Relaxed structures: Ibam SiS2(010) on P4/nmm AgLaOS(001)

1 cell of SiS2(010) on 2 of AgLaOS(001), with [100] along [110]; the film is strained by +3.7% and +2.7% in the plane and −4.2% along its normal. The learned potential PET-MAD placed the film on the substrate, for up to three pairs of terminations. DFT then relaxed up to 6 Å on each side of the interface, with the rest of the substrate held and the rest of the film rigid, and the same atoms of each slab alone.

The interface (8 Ag, 8 La, 8 O, 24 S and 8 Si atoms), relaxed in r2SCAN+rVV10:
56
Lattice="4.0521 4.0521 0 -4.0521 4.0521 0 0 0 50.4" pbc="T T F"
Ag 0.002 4.048 7.424
Ag 0.002 8.1 7.424
S -0.01 2.021 8.627
S -0.01 6.073 8.627
La -2.028 4.052 10.276
La 2.024 4.052 10.276
O 2.026 2.026 11.493
O -0.001 4.051 11.467
O 4.051 4.051 11.467
O 2.025 6.078 11.493
La 0 2.026 12.722
La 0 6.078 12.722
S -2.026 4.052 14.257
S 2.026 4.052 14.257
Ag 0 0 15.995
Ag -2.026 2.026 15.995
Ag 2.026 2.026 15.995
Ag 0 4.052 15.995
S 0 2.026 17.733
S 0 6.078 17.733
La -2.026 4.052 19.269
La 2.026 4.052 19.269
O -2.023 2.029 20.51
O 2.023 2.024 20.51
O -4.05 4.053 20.485
O -0.002 4.051 20.485
La 0 2.026 21.742
La 0 6.078 21.716
S 2.024 4.051 23.287
S -2.028 4.053 23.393
Ag 1.902 6.045 24.659
Ag -1.896 6.111 24.662
S 1.883 5.93 27.175
S -1.828 6.253 27.173
Si 2.053 4.065 28.246
Si 0.027 6.09 28.258
S 0.209 4.238 29.329
S -0.156 7.942 29.33
S -1.819 2.222 31.702
S -2.182 5.907 31.704
Si 0.025 2.038 32.789
Si -2.003 4.063 32.79
S -0.163 3.878 33.881
S -3.848 4.246 33.873
S 1.87 5.907 36.253
S -1.818 6.274 36.251
Si 2.049 4.063 37.34
Si 0.025 6.091 37.338
S 0.204 4.246 38.422
S -0.162 7.93 38.43
S -1.81 2.23 40.887
S -2.202 5.891 40.892
Si 0.018 2.031 41.996
Si -2.008 4.058 41.997
S -0.193 3.846 43.127
S -3.831 4.261 43.114

The strained slab of Ibam SiS2(010) alone (16 S and 8 Si atoms), relaxed in r2SCAN+rVV10:
24
Lattice="4.0521 4.0521 0 -4.0521 4.0521 0 0 0 30.24" pbc="T T F"
S 1.833 5.878 7.056
S -1.806 6.291 7.065
Si 2.044 4.061 8.185
Si 0.017 6.087 8.185
S 0.215 4.258 9.296
S -0.176 7.919 9.292
S -1.823 2.221 11.759
S -2.187 5.907 11.76
Si 0.021 2.038 12.845
Si -2.007 4.062 12.847
S -0.167 3.877 13.937
S -3.853 4.246 13.929
S 1.865 5.907 16.309
S -1.823 6.273 16.308
Si 2.045 4.062 17.396
Si 0.021 6.09 17.394
S 0.199 4.246 18.478
S -0.167 7.93 18.486
S -1.814 2.229 20.943
S -2.206 5.89 20.949
Si 0.013 2.03 22.052
Si -2.012 4.058 22.053
S -0.197 3.846 23.184
S -3.836 4.261 23.171
